Relaxed point defects in ZnSnF4 (C2/c)

Each is one defect in a periodic cell, named by the atoms that it adds and removes. Nearby atoms may have rearranged, and its site needn't be the most stable one. Unless it was free, the lattice is the bulk crystal's, which may come from another functional.

F in place of one Zn atom (F41Sn10Zn9, charge -3), loosely relaxed in r2SCAN:
60
Lattice="6.2321 -7.486 0.0003 -7.9222 -2.4953 5.1393 -4.542 -7.486 -5.1398" pbc="T T T"
F -2.855 -8.035 -4.393
Sn 1.303 -13.767 -3.876
F -1.239 -10.195 -3.462
F -1.332 -15.296 -3.233
F -4.024 -9.959 -2.876
F 2.013 -12.05 -2.708
Zn -2.367 -8.761 -2.622
F -0.497 -12.568 -2.537
F -0.48 -7.819 -2.465
Zn -2.206 -13.699 -2.426
Zn 3.877 -11.179 -2.446
F -6.675 -10.644 -2.445
F -3.301 -7.154 -1.781
F -3.397 -12.227 -1.71
F 2.835 -9.67 -1.673
Sn -5.674 -8.808 -1.45
Sn 0.404 -6.166 -1.302
Sn -5.589 -13.724 -1.17
Sn 0.414 -11.137 -1.209
F -2.219 -9.684 -0.858
F -6.362 -6.83 -0.874
F -8.421 -12.093 -0.758
F 4.094 -7.152 -0.74
F -2.171 -4.619 -0.638
F -2.567 -14.359 -0.535
F 1.17 -3.051 -0.278
F 1.196 -7.878 -0.178
F -5.103 -15.453 -0.068
F -5.056 -10.545 -0.139
F -4.818 -5.087 -0.116
Zn -3.161 -11.258 0.032
F -7.336 -9.422 0.042
Zn -3.207 -6.293 0.044
Zn 3.086 -3.803 0.025
Zn 3.121 -8.687 0.061
F -7.447 -14.523 0.172
F -1.288 -12.081 0.163
F -1.276 -7.091 0.176
F -1.307 -2.14 0.33
F -4.301 -12.828 0.842
F -4.219 -7.878 0.758
F 2.07 -5.345 0.878
F -4.178 -2.698 0.866
Sn -6.887 -11.204 1.116
Sn -7.395 -6.675 1.056
Sn -0.583 -3.942 1.184
Sn -0.41 -8.83 1.343
F -3.027 -10.264 1.733
F -3.008 -5.449 1.842
F -9.252 -7.756 2.037
F -5.944 -9.589 2.406
F 0.417 -7.161 2.415
F -5.906 -4.698 2.482
Zn -4.076 -3.865 2.502
Zn -3.986 -8.752 2.571
F -8.485 -5.299 2.696
F -2.017 -7.963 2.766
F -5.312 -2.351 3.203
F -4.965 -7.288 3.457
Sn -7.194 -3.664 3.86

F in place of one Zn atom (F41Sn10Zn9, charge -2, atomic moments summing to 0.9 μB), loosely relaxed in r2SCAN:
60
Lattice="6.2321 -7.486 0.0003 -7.9222 -2.4953 5.1393 -4.542 -7.486 -5.1398" pbc="T T T"
Zn -1.444 -11.314 -5.091
F -2.762 -8.064 -4.394
Sn 1.384 -13.781 -3.824
F -1.253 -10.255 -3.409
F -1.311 -15.424 -3.07
F -4.217 -9.768 -2.777
F 2.024 -12.057 -2.7
Zn -2.369 -8.762 -2.605
Zn 3.854 -11.13 -2.49
F -0.458 -7.795 -2.545
Zn -2.265 -13.666 -2.444
F -0.434 -12.766 -2.389
F -6.747 -10.653 -2.433
F -3.329 -7.137 -1.827
F -3.409 -12.143 -1.736
F 2.774 -9.678 -1.709
Sn -5.955 -8.902 -1.656
Sn 0.559 -6.149 -1.353
Sn 0.394 -11.147 -1.193
Sn -5.609 -13.72 -1.147
F -2.175 -9.638 -0.854
F -8.453 -12.152 -0.767
F -6.027 -7.151 -0.65
F 4.032 -7.188 -0.729
F -2.386 -14.313 -0.582
F -2.127 -4.591 -0.648
F -5.069 -10.277 -0.28
F -7.411 -9.429 -0.153
F 1.226 -7.852 -0.204
F 1.154 -3.054 -0.204
F -4.823 -5.083 -0.1
F -5.058 -15.411 -0.019
Zn -3.188 -11.176 -0.004
Zn 3.082 -8.729 0.036
Zn -3.21 -6.291 0.005
F -7.448 -14.553 0.225
F -1.275 -12.053 0.173
F -1.261 -7.054 0.181
F -1.37 -2.154 0.348
F -4.316 -12.722 0.788
F 2.02 -10.197 0.86
F -3.978 -7.866 0.868
F 2.104 -5.39 0.89
Sn -6.961 -11.179 1.051
Sn -0.602 -3.975 1.064
Sn -7.399 -6.592 1.155
Sn -0.528 -8.769 1.29
F -2.997 -10.273 1.73
F -2.951 -5.399 1.804
F -9.261 -7.659 1.94
F -5.948 -9.568 2.325
F 0.41 -7.149 2.435
F -5.956 -4.772 2.513
Zn -4.151 -3.946 2.453
Zn -3.957 -8.772 2.61
F -8.499 -5.284 2.693
F -1.991 -7.982 2.847
F -5.326 -2.458 3.243
F -5.042 -7.354 3.503
Sn -7.141 -3.604 3.908

F in place of one Sn atom (F41Sn9Zn10, charge -1), relaxed in r2SCAN:
60
Lattice="6.2321 -7.486 0.0003 -7.9222 -2.4953 5.1393 -4.542 -7.486 -5.1398" pbc="T T T"
F 0.4 -11.834 -4.422
F -5.031 -7.528 -3.845
F -1.431 -15.364 -3.14
F 2.462 -12.273 -2.999
F -0.95 -10.54 -2.77
F -3.991 -9.637 -2.704
Zn -2.439 -13.72 -2.513
F -6.476 -10.328 -2.453
Sn 0.699 -11.641 -2.39
Zn -2.21 -8.635 -2.434
F -0.357 -7.906 -2.366
F -0.466 -13.203 -2.246
F 1.629 -10.01 -1.859
Sn -5.612 -8.242 -1.837
F -3.469 -12.155 -1.682
F -3.346 -7.189 -1.673
Sn 0.456 -6.215 -1.336
Sn -5.677 -13.853 -1.215
F 4.006 -7.43 -0.974
F -8.392 -12.168 -0.771
F -2.058 -4.614 -0.84
F -2.425 -14.436 -0.664
F -2.06 -9.484 -0.66
F -4.921 -4.993 -0.633
F -4.981 -15.587 -0.304
F -4.897 -10.249 -0.152
F 1.242 -7.828 -0.157
Zn -3.106 -11.179 0.013
F -7.421 -9.408 0.047
Zn -9.302 -8.739 -0.033
Zn -3.132 -6.101 0
F 1.261 -2.803 0.002
F -1.226 -11.873 0.111
F -1.262 -7.073 0.145
F -1.311 -2.197 0.122
Zn 3.071 -8.654 0.184
F -10.237 -10.441 0.838
F -4.019 -2.753 0.804
Sn -6.556 -11.085 0.905
F -4.149 -7.534 0.89
F 2.147 -5.175 0.951
F -4.161 -12.587 1.089
Sn -0.662 -8.948 1.13
Sn -6.681 -6.057 1.167
Sn -0.463 -3.839 1.295
F -2.82 -10.1 1.696
F -2.806 -5.168 1.735
F -9.024 -8.015 1.815
F -5.661 -4.601 2.228
F -5.885 -9.552 2.317
F 0.245 -7.02 2.369
Zn -4.012 -8.71 2.507
Zn -9.917 -6.386 2.48
F -8.167 -5.486 2.636
Zn -3.913 -3.669 2.569
F -2.139 -7.882 2.8
F -4.978 -2.219 3.402
F -4.981 -7.284 3.495
Sn -7.542 -3.213 4.586
Zn -4.856 -6.199 5.112

F in place of one Sn atom (F41Sn9Zn10, charge -3), loosely relaxed in r2SCAN:
60
Lattice="6.2321 -7.486 0.0003 -7.9222 -2.4953 5.1393 -4.542 -7.486 -5.1398" pbc="T T T"
F -4.953 -7.42 -3.912
F -1.329 -15.318 -3.364
F -1.275 -10.354 -3.359
F 2.117 -12 -2.786
F -4.133 -9.588 -2.743
Zn -2.337 -13.657 -2.603
Zn -2.231 -8.769 -2.557
F -6.585 -10.344 -2.463
F -0.424 -7.851 -2.383
F -0.409 -13.007 -2.343
Sn -5.657 -7.944 -2.006
F -3.308 -12.054 -1.826
F 2.966 -9.663 -1.799
F -3.322 -7.264 -1.726
Sn 0.551 -11.262 -1.578
Sn 0.364 -6.178 -1.302
Sn -5.902 -13.811 -1.011
F 4.089 -7.244 -0.89
F -2.186 -14.559 -0.834
F -8.372 -12.081 -0.808
F -2.059 -9.626 -0.782
F -2.07 -4.732 -0.81
F -4.973 -15.508 -0.26
F -4.958 -5.365 -0.281
F 1.189 -7.887 -0.217
F -4.985 -10.4 -0.133
F 1.183 -2.82 -0.056
Zn -3.116 -11.184 -0.004
Zn -9.311 -8.677 -0.022
Zn 3.073 -8.726 -0.047
Zn -3.13 -6.223 0.022
F -7.545 -14.505 0.082
F -1.258 -12.023 0.199
F -7.504 -9.507 0.184
F -1.24 -7.101 0.171
F -1.293 -2.16 0.216
F -10.292 -10.393 0.746
F -4.059 -12.828 0.765
F 2.049 -5.307 0.763
F -4.149 -2.771 0.772
F -4.115 -7.708 0.865
Sn -6.572 -11.144 1.044
Sn -0.456 -8.827 1.321
Sn -6.757 -6.146 1.385
Sn -0.51 -3.845 1.455
F -2.924 -10.184 1.718
F -9.182 -7.859 1.791
F -2.903 -5.227 1.757
F 0.379 -7.088 2.313
F -5.778 -4.556 2.33
F -5.903 -9.542 2.377
Zn -4 -8.705 2.559
Zn -10.173 -6.245 2.564
Zn -3.958 -3.676 2.558
F -8.303 -5.443 2.729
F -2.075 -7.882 2.758
F -4.982 -2.116 3.335
F -5.066 -7.166 3.377
Sn -7.573 -3.303 4.523
Zn -4.858 -6.198 5.114

F in place of one Sn atom (F41Sn9Zn10, charge -2, atomic moments summing to 0.9 μB), loosely relaxed in r2SCAN:
60
Lattice="6.2321 -7.486 0.0003 -7.9222 -2.4953 5.1393 -4.542 -7.486 -5.1398" pbc="T T T"
Zn -1.453 -11.158 -5.086
F -4.999 -7.51 -3.88
F -1.364 -15.342 -3.343
F -1.296 -10.382 -3.208
F 2.428 -12.303 -2.894
F -4.114 -9.638 -2.683
Zn -2.383 -13.721 -2.593
F -6.567 -10.29 -2.483
Zn -2.264 -8.726 -2.495
F -0.428 -13.071 -2.358
F -0.41 -7.861 -2.405
Sn 0.737 -11.414 -2.305
Sn -5.726 -8.119 -1.988
F -3.366 -12.138 -1.753
F 2.771 -9.94 -1.746
F -3.351 -7.268 -1.674
Sn 0.362 -6.187 -1.284
Sn -5.714 -13.825 -1.133
F 4.019 -7.379 -0.936
F -2.21 -14.552 -0.801
F -1.945 -4.745 -0.804
F -8.284 -12.066 -0.693
F -1.993 -9.577 -0.71
F -4.912 -5.074 -0.53
F -4.94 -15.509 -0.251
F 1.136 -7.94 -0.232
F -5.036 -10.483 -0.106
Zn -3.121 -11.198 -0.007
Zn 3.018 -8.808 -0.034
Zn -9.293 -8.694 0.021
Zn -3.19 -6.131 -0.011
F 1.205 -2.802 -0.007
F -1.239 -11.906 0.193
F -7.472 -9.54 0.175
F -1.276 -7.101 0.174
F -1.314 -2.214 0.153
F -7.458 -14.283 0.655
F -4.089 -12.821 0.822
F -10.303 -10.387 0.804
F 2.057 -5.27 0.836
F 2.002 -10.216 0.858
F -4.155 -7.593 0.908
Sn -6.622 -11.152 1.089
Sn -0.59 -8.926 1.19
Sn -6.691 -6.037 1.267
Sn -0.505 -3.839 1.373
F -2.925 -10.127 1.675
F -2.889 -5.15 1.724
F -9.014 -7.875 1.817
F -5.903 -9.551 2.35
F 0.276 -7.053 2.386
F -5.719 -4.57 2.385
Zn -4.017 -8.692 2.566
Zn -10.012 -6.254 2.583
Zn -3.943 -3.655 2.61
F -8.222 -5.407 2.686
F -2.126 -7.901 2.856
F -4.976 -2.158 3.432
F -4.91 -7.174 3.519
Sn -7.556 -3.273 4.553

Zn in place of one F atom (F39Sn10Zn11, charge +1), loosely relaxed in r2SCAN:
60
Lattice="6.2321 -7.486 0.0003 -7.9222 -2.4953 5.1393 -4.542 -7.486 -5.1398" pbc="T T T"
Sn 0.725 -14.014 -4.057
F -1.188 -15.161 -3.444
F -1.242 -10.363 -3.363
F 2.14 -12.073 -2.653
F -4.155 -9.596 -2.695
Zn -2.346 -13.655 -2.534
Zn -2.231 -8.898 -2.501
Zn -2.963 -6.487 -2.458
F -0.397 -12.907 -2.438
F -6.612 -10.359 -2.409
F -0.313 -7.95 -2.358
F 2.89 -9.564 -1.792
F -3.32 -12.13 -1.742
Sn 0.528 -11.226 -1.303
Sn -5.722 -13.732 -1.207
Sn -5.689 -8.715 -1.212
Sn 0.602 -6.189 -1.219
F -2.098 -14.643 -0.805
F -8.335 -12.165 -0.794
F -2.078 -9.654 -0.687
F 4.09 -7.091 -0.719
F -2.016 -4.487 -0.739
F -5.009 -15.455 -0.251
F 1.223 -2.895 -0.177
F -5.006 -10.404 -0.141
Zn -9.337 -8.726 -0.105
F 1.251 -7.908 -0.127
F -5.043 -5.433 -0.122
Zn -3.102 -11.251 0.049
Zn 3.072 -8.819 0.017
Zn -3.078 -6.309 -0.033
F -7.522 -14.624 0.172
F -1.207 -12.091 0.171
F -7.453 -9.547 0.198
F -1.238 -2.006 0.216
F -1.141 -7.043 0.26
F -4.15 -7.858 0.744
F 2.103 -5.36 0.748
F -4.12 -12.823 0.787
F -4.141 -2.874 0.786
F -10.314 -10.268 0.885
Sn -0.577 -3.798 1.241
Sn -6.74 -11.275 1.289
Sn -0.501 -8.804 1.294
Sn -6.681 -6.3 1.253
F -2.907 -5.319 1.701
F -2.945 -10.318 1.83
F -9.411 -7.846 1.787
F -5.835 -9.595 2.42
F 0.385 -7.114 2.441
F -5.848 -4.634 2.406
Zn -3.956 -8.733 2.527
Zn -3.946 -13.552 2.614
Zn -3.927 -3.801 2.557
F -2.084 -7.893 2.725
F -8.268 -5.37 2.731
F -5.009 -7.208 3.348
F -5.001 -2.278 3.361
Sn -7.345 -3.699 3.83
Zn -4.825 -6.226 5.106

Zn in place of one F atom (F39Sn10Zn11, charge +3), loosely relaxed in r2SCAN:
60
Lattice="6.2321 -7.486 0.0003 -7.9222 -2.4953 5.1393 -4.542 -7.486 -5.1398" pbc="T T T"
Sn 0.516 -14.064 -4.034
F -2.41 -7.688 -3.956
F -1.226 -15.146 -3.451
F -1.055 -10.479 -3.396
Zn -3.164 -6.075 -3.2
F 2.094 -11.839 -2.923
Zn -2.41 -13.528 -2.563
F -4.066 -9.424 -2.638
Zn -2.062 -9.076 -2.579
F -0.407 -12.89 -2.448
F -6.546 -10.276 -2.324
F -0.344 -7.955 -2.341
F -3.295 -11.88 -1.892
F 2.974 -9.674 -1.743
F -2.546 -5.592 -1.38
Sn 0.538 -11.23 -1.27
Sn -5.82 -13.751 -1.176
Sn 0.503 -6.23 -1.203
Sn -5.731 -8.632 -1.112
F -1.98 -14.501 -0.901
F -8.288 -12.13 -0.724
F -2.054 -9.554 -0.699
F 4.072 -7.144 -0.689
F -4.947 -15.493 -0.19
Zn -9.201 -8.553 -0.243
F -4.993 -10.342 -0.114
F 1.235 -7.934 -0.11
F -4.97 -5.485 -0.142
Zn -3.063 -11.147 0.009
Zn 3.043 -8.886 0.043
F 1.307 -2.76 -0.023
F -7.572 -14.727 0.086
F -1.188 -12.027 0.207
F -7.431 -9.48 0.206
F -1.196 -7.066 0.276
Zn -3.088 -6.288 0.343
F -1.224 -1.978 0.272
F -4.048 -12.75 0.628
F -4.069 -7.922 0.69
F 2.106 -5.345 0.703
F -4.106 -2.939 0.838
Sn -6.693 -11.27 1.281
Sn -0.465 -8.783 1.323
Sn -6.667 -6.268 1.288
Sn -0.351 -3.665 1.443
F -9.27 -7.663 1.589
F -2.942 -10.35 1.866
F -2.788 -5.223 1.896
Zn -3.902 -13.463 2.426
F -5.845 -9.591 2.47
Zn -3.973 -8.77 2.547
F 0.378 -7.064 2.487
F -5.851 -4.618 2.465
F -2.108 -7.89 2.728
Zn -3.901 -3.734 2.658
F -8.278 -5.453 2.896
F -4.975 -7.162 3.252
F -5 -2.253 3.423
Sn -7.406 -3.675 3.833
Zn -4.821 -6.232 5.024

Zn in place of one F atom (F39Sn10Zn11, charge -1), loosely relaxed in r2SCAN:
60
Lattice="6.2321 -7.486 0.0003 -7.9222 -2.4953 5.1393 -4.542 -7.486 -5.1398" pbc="T T T"
Sn 1.413 -14.424 -4.56
F -2.454 -7.719 -4.046
F -1.034 -10.497 -3.369
F -1.181 -15.387 -3.285
F -4.204 -9.433 -2.724
Zn -2.273 -13.763 -2.566
F 2.028 -11.843 -2.585
Zn -2.249 -3.692 -2.507
F -6.615 -10.42 -2.392
F -0.505 -12.866 -2.249
F -0.444 -7.879 -2.23
Zn -4.357 -6.302 -2.091
Zn -2.557 -8.011 -2.024
F -3.292 -12.212 -1.76
F 2.999 -9.532 -1.805
Sn 0.024 -10.976 -1.542
Sn -6.012 -8.656 -1.415
Sn -5.878 -13.773 -1.317
Sn 0.426 -6.136 -1.312
F -2.167 -9.695 -0.918
F -8.135 -12.325 -0.819
F -8.298 -7.3 -0.813
F 3.934 -7.092 -0.737
F -1.993 -4.59 -0.731
F -5.07 -5.444 -0.262
F -4.91 -15.41 -0.184
F -5.054 -10.408 -0.177
F 1.326 -7.831 -0.173
F 1.342 -2.737 -0.209
F -7.362 -14.747 0.024
Zn -9.274 -13.795 -0.006
Zn -3.168 -11.253 -0.023
Zn 3.123 -8.798 0.015
Zn -2.929 -6.351 -0.041
Zn -9.314 -8.798 0.109
F -1.276 -12.043 0.235
F -7.469 -9.662 0.21
F -1.256 -2.058 0.228
F -1.013 -6.993 0.333
F -4.203 -12.772 0.835
F 2.08 -5.297 0.823
F -4.182 -7.725 0.894
F -4.216 -2.696 0.953
Sn -6.538 -6.354 1.137
Sn -0.179 -8.895 1.174
Sn -0.183 -3.644 1.168
Sn -6.478 -11.309 1.287
F -2.848 -5.399 1.724
F -3.078 -10.329 1.775
F -9.195 -7.816 1.851
F -5.585 -4.847 2.282
F -5.884 -9.549 2.368
F 0.531 -7.323 2.432
Zn -3.966 -8.714 2.58
Zn -3.86 -3.871 2.568
F -2.011 -8.03 2.739
F -8.268 -5.437 2.772
F -5.028 -7.22 3.407
Sn -7.343 -3.533 3.38
F -4.967 -2.428 3.559

Zn in place of one F atom (F39Sn10Zn11, charge -3), loosely relaxed in r2SCAN:
60
Lattice="6.2321 -7.486 0.0003 -7.9222 -2.4953 5.1393 -4.542 -7.486 -5.1398" pbc="T T T"
Sn 1.151 -13.721 -3.896
F -1.372 -15.298 -3.285
F -1.466 -10.431 -3.332
F 2.089 -12.023 -2.886
F -4.047 -9.65 -2.861
F -0.442 -7.744 -2.755
Zn -2.22 -8.723 -2.631
Zn -2.255 -13.683 -2.532
F -0.356 -12.886 -2.532
Zn -2.275 -3.729 -2.516
F -6.487 -10.444 -2.31
Sn 0.484 -5.775 -1.905
Sn 0.601 -10.455 -1.795
F -3.237 -12.176 -1.709
F -3.336 -7.367 -1.689
F 2.923 -9.759 -1.605
Sn -5.729 -13.648 -1.366
Sn -5.472 -8.548 -1.427
F -1.818 -9.655 -0.813
F -2.332 -14.553 -0.666
F 4.056 -7.167 -0.702
F -1.861 -4.572 -0.717
F -8.538 -12.076 -0.57
F -4.66 -10.171 -0.33
F 1.07 -8.33 -0.296
F 1.178 -2.989 -0.256
F -5.042 -15.421 -0.197
Zn -3.015 -11.247 0.032
Zn -9.406 -8.808 0.032
Zn -5.039 -4.772 -0.046
Zn 3.043 -3.829 0.021
F -7.428 -9.355 0.098
Zn 3.085 -8.73 0.118
F -7.472 -14.485 0.152
Zn -3.201 -6.19 0.151
F -1.448 -7.154 0.336
F -1.24 -2.045 0.283
F -1.38 -12.193 0.517
F -10.479 -10.354 0.729
Sn -6.714 -6.713 0.788
F 2.09 -5.363 0.821
F -4.195 -12.681 0.929
F -4.147 -7.957 0.85
Sn -6.638 -11.35 0.988
F -3.916 -2.887 0.997
Sn -0.483 -3.859 1.142
Sn -0.488 -8.803 1.175
F -2.91 -10.317 1.831
F -9.475 -7.923 1.849
F -2.801 -5.42 2.218
F -5.802 -9.731 2.333
F 0.384 -7.097 2.328
F -5.753 -4.606 2.437
Zn -3.96 -8.806 2.619
Zn -3.856 -3.756 2.763
F -2.095 -7.933 2.874
F -8.387 -5.413 2.887
F -4.981 -7.271 3.418
F -4.959 -2.197 3.409
Sn -7.359 -3.762 3.652

Zn in place of one F atom (F39Sn10Zn11, charge +2, atomic moments summing to 0.6 μB), loosely relaxed in r2SCAN:
60
Lattice="6.2321 -7.486 0.0003 -7.9222 -2.4953 5.1393 -4.542 -7.486 -5.1398" pbc="T T T"
Sn 0.678 -14.06 -4.075
F -2.422 -7.705 -4.093
F -1.205 -15.166 -3.455
F -1.163 -10.472 -3.37
F 2.147 -12.133 -2.741
F -4.108 -9.523 -2.691
Zn -2.376 -13.642 -2.551
Zn -2.136 -9.007 -2.567
Zn -2.962 -6.368 -2.552
F -0.406 -12.94 -2.441
F -6.571 -10.309 -2.362
F -0.347 -7.952 -2.371
F -3.31 -12.039 -1.817
F 2.871 -9.605 -1.784
Sn 0.521 -11.263 -1.331
Sn -5.76 -13.763 -1.193
Sn 0.6 -6.183 -1.212
Sn -5.743 -8.676 -1.149
F -2.202 -4.755 -0.897
F -2.102 -14.625 -0.84
F -8.345 -12.122 -0.728
F -2.072 -9.628 -0.722
F 4.064 -7.128 -0.728
F -5.009 -15.484 -0.25
F -4.991 -10.369 -0.125
Zn -9.338 -8.69 -0.122
F 1.222 -7.923 -0.135
F -4.983 -5.467 -0.147
F 1.261 -2.836 -0.103
Zn -3.085 -11.231 0.024
Zn 3.044 -8.859 0.031
F -7.548 -14.677 0.13
F -1.184 -12.078 0.165
F -7.453 -9.522 0.187
F -1.229 -7.075 0.179
Zn -3.074 -6.207 0.205
F -1.257 -2.056 0.194
F -4.068 -7.845 0.709
F 2.083 -5.366 0.715
F -4.071 -12.808 0.762
F -4.141 -2.9 0.828
Sn -6.715 -11.269 1.27
Sn -0.522 -8.794 1.27
Sn -6.679 -6.288 1.274
Sn -0.428 -3.724 1.366
F -2.929 -10.334 1.827
F -9.359 -7.819 1.76
F -2.858 -5.276 1.889
F -5.84 -9.586 2.421
F 0.348 -7.074 2.399
F -5.849 -4.637 2.421
Zn -3.96 -8.758 2.517
Zn -3.94 -13.522 2.586
Zn -3.916 -3.745 2.625
F -2.104 -7.89 2.714
F -8.261 -5.419 2.784
F -5.013 -7.202 3.297
F -5.044 -2.285 3.404
Sn -7.384 -3.699 3.813
Zn -4.822 -6.242 5.053

Zn in place of one F atom (F39Sn10Zn11, charge -2, atomic moments summing to 0.6 μB), loosely relaxed in r2SCAN:
60
Lattice="6.2321 -7.486 0.0003 -7.9222 -2.4953 5.1393 -4.542 -7.486 -5.1398" pbc="T T T"
Sn 1.203 -13.715 -3.899
F -1.297 -15.309 -3.315
F -1.561 -10.428 -3.297
F 2.129 -12.039 -2.869
F -4.185 -9.54 -2.852
Zn -2.328 -8.687 -2.592
Zn -2.214 -13.699 -2.532
F -0.333 -12.831 -2.532
F -0.524 -7.788 -2.484
Zn -2.235 -3.745 -2.511
F -6.543 -10.408 -2.285
Sn 0.521 -10.468 -1.972
Sn 0.483 -6.013 -1.78
F -3.263 -12.222 -1.702
F -3.423 -7.265 -1.686
F 2.903 -9.783 -1.63
Sn -5.692 -13.684 -1.444
Sn -5.621 -8.61 -1.398
F -1.914 -9.639 -0.802
F -2.163 -14.611 -0.714
F 4.075 -7.19 -0.729
F -1.895 -4.611 -0.697
F -8.509 -12.109 -0.551
F -4.646 -10.139 -0.32
F 1.111 -8.176 -0.29
F -5 -15.374 -0.195
F 1.16 -2.993 -0.226
Zn -2.991 -11.257 0.02
Zn -9.368 -8.771 0.016
Zn -5.017 -4.538 -0.018
Zn 3.04 -3.844 0.034
Zn 3.061 -8.727 0.075
Zn -3.282 -6.202 0.139
F -7.459 -14.485 0.166
F -7.452 -9.503 0.186
F -1.269 -2.089 0.213
F -1.446 -7.111 0.304
F -1.295 -12.19 0.399
Sn -6.53 -11.47 0.816
F -10.451 -10.306 0.769
F 2.078 -5.381 0.817
F -4.139 -12.701 0.92
F -4.129 -7.909 0.894
Sn -6.582 -6.574 1.003
F -3.963 -2.901 0.986
Sn -0.502 -8.801 1.112
Sn -0.493 -3.86 1.111
F -2.882 -10.349 1.832
F -9.339 -7.895 1.837
F -2.84 -5.359 2.109
F -5.825 -9.758 2.334
F 0.42 -7.127 2.318
F -5.79 -4.62 2.451
Zn -3.964 -8.838 2.618
F -2.076 -7.962 2.835
F -8.33 -5.431 2.829
Zn -3.889 -3.754 2.795
F -4.961 -7.263 3.413
F -4.97 -2.208 3.419
Sn -7.418 -3.748 3.706

Sn in place of one F atom (F39Sn11Zn10, charge +1), loosely relaxed in r2SCAN:
60
Lattice="6.2321 -7.486 0.0003 -7.9222 -2.4953 5.1393 -4.542 -7.486 -5.1398" pbc="T T T"
Sn 1.172 -13.723 -3.872
F -1.27 -15.24 -3.369
F -1.738 -10.474 -3.413
F 2.081 -12.103 -2.755
F -4.183 -9.471 -2.788
Zn -2.274 -13.701 -2.588
Zn -2.32 -8.646 -2.645
F -0.445 -12.726 -2.472
Zn 3.872 -11.208 -2.463
F -0.507 -7.822 -2.409
F -6.48 -10.34 -2.254
Sn 0.116 -10.53 -2.062
F -3.308 -12.216 -1.743
F -3.333 -7.239 -1.683
F 2.871 -9.715 -1.639
Sn -5.759 -13.664 -1.307
Sn -5.513 -8.524 -1.274
Sn 0.532 -6.298 -1.231
F -1.821 -9.813 -0.935
F 4.233 -7.189 -0.82
F -2.168 -14.634 -0.721
F -1.974 -4.686 -0.744
F -8.451 -12.131 -0.585
F -4.723 -10.204 -0.257
F 1.156 -3.007 -0.324
F -5.061 -15.422 -0.168
F 1.205 -8.058 -0.194
Zn -9.438 -8.834 -0.061
Zn 3.014 -3.855 -0.093
Zn -3.014 -11.293 0
Zn 3.171 -8.672 0.024
Zn -3.074 -6.266 0.149
Sn -5.052 -4.493 0.103
F -7.505 -14.522 0.185
F -7.484 -9.487 0.217
F -1.214 -7.132 0.234
F -1.179 -2.058 0.151
F -1.297 -12.338 0.285
F -10.475 -10.335 0.704
F 2 -5.46 0.695
F -4.029 -7.931 0.763
F -4.12 -12.737 0.912
F -3.795 -2.935 0.944
Sn -6.486 -11.301 1.001
Sn -7.268 -6.768 1.19
Sn -0.458 -3.772 1.288
Sn -0.472 -8.842 1.363
F -2.799 -10.299 1.731
F -9.207 -7.725 1.675
F -2.725 -5.305 2.045
F -5.641 -4.463 2.19
F -5.823 -9.722 2.419
F 0.374 -7.098 2.42
Zn -3.948 -8.799 2.542
F -8.324 -5.486 2.727
F -2.04 -7.913 2.76
Zn -3.775 -3.684 2.873
F -4.976 -7.284 3.333
F -4.94 -2.13 3.3
Sn -7.499 -3.758 3.788

Sn in place of one F atom (F39Sn11Zn10, charge +3), loosely relaxed in r2SCAN:
60
Lattice="6.2321 -7.486 0.0003 -7.9222 -2.4953 5.1393 -4.542 -7.486 -5.1398" pbc="T T T"
Sn 1.19 -13.766 -3.928
F -1.547 -10.305 -3.361
F -1.221 -15.324 -3.305
F 2.294 -12.185 -2.898
F -4.204 -9.462 -2.755
Zn -2.258 -13.719 -2.582
Zn -2.45 -8.441 -2.582
F -0.453 -12.746 -2.488
F -6.626 -10.457 -2.4
F -0.479 -7.964 -2.37
F -3.213 -12.041 -1.839
Sn -0.456 -10.754 -1.588
F 2.884 -10.029 -1.562
F -3.257 -7.05 -1.41
Sn -5.822 -13.715 -1.326
Sn -5.959 -8.694 -1.331
Sn 0.503 -6.259 -1.26
F -2.223 -9.642 -0.854
F -1.997 -4.632 -0.903
F -2.056 -14.587 -0.783
F -8.356 -12.223 -0.722
F 4.224 -7.155 -0.701
Sn -4.047 -4.528 -0.567
F -5.095 -15.445 -0.327
F -5.163 -10.489 -0.212
F 1.238 -2.909 -0.232
F 1.371 -7.988 -0.106
Zn -3.293 -11.213 0.029
Zn -9.372 -8.657 -0.034
Zn 3.261 -8.738 0.032
F -7.477 -14.557 0.135
F -1.337 -11.997 0.086
F -1.143 -2.099 0.121
F -7.528 -9.617 0.173
F -0.951 -7.18 0.239
Zn -2.836 -7.111 0.544
F -4.237 -12.874 0.63
F -10.449 -10.132 0.797
F -4.41 -8.14 0.828
F 2.032 -5.355 0.76
F -4.02 -2.835 0.905
Sn -6.741 -11.328 1.199
Sn -6.791 -6.278 1.189
Sn -0.233 -3.783 1.336
Sn 0.013 -8.933 1.429
F -3.132 -5.344 1.47
F -8.913 -7.699 1.67
F -3.06 -10.46 1.842
F -5.814 -4.534 2.337
Zn -3.83 -13.697 2.355
F -5.897 -9.805 2.494
F -2.217 -7.808 2.505
F 0.441 -7.128 2.478
Zn -4.047 -8.907 2.646
F -8.23 -5.393 2.632
Zn -3.931 -3.809 2.725
F -5.069 -7.296 3.317
F -4.912 -2.104 3.305
Sn -7.491 -3.696 3.809
Zn -4.863 -6.343 5.038
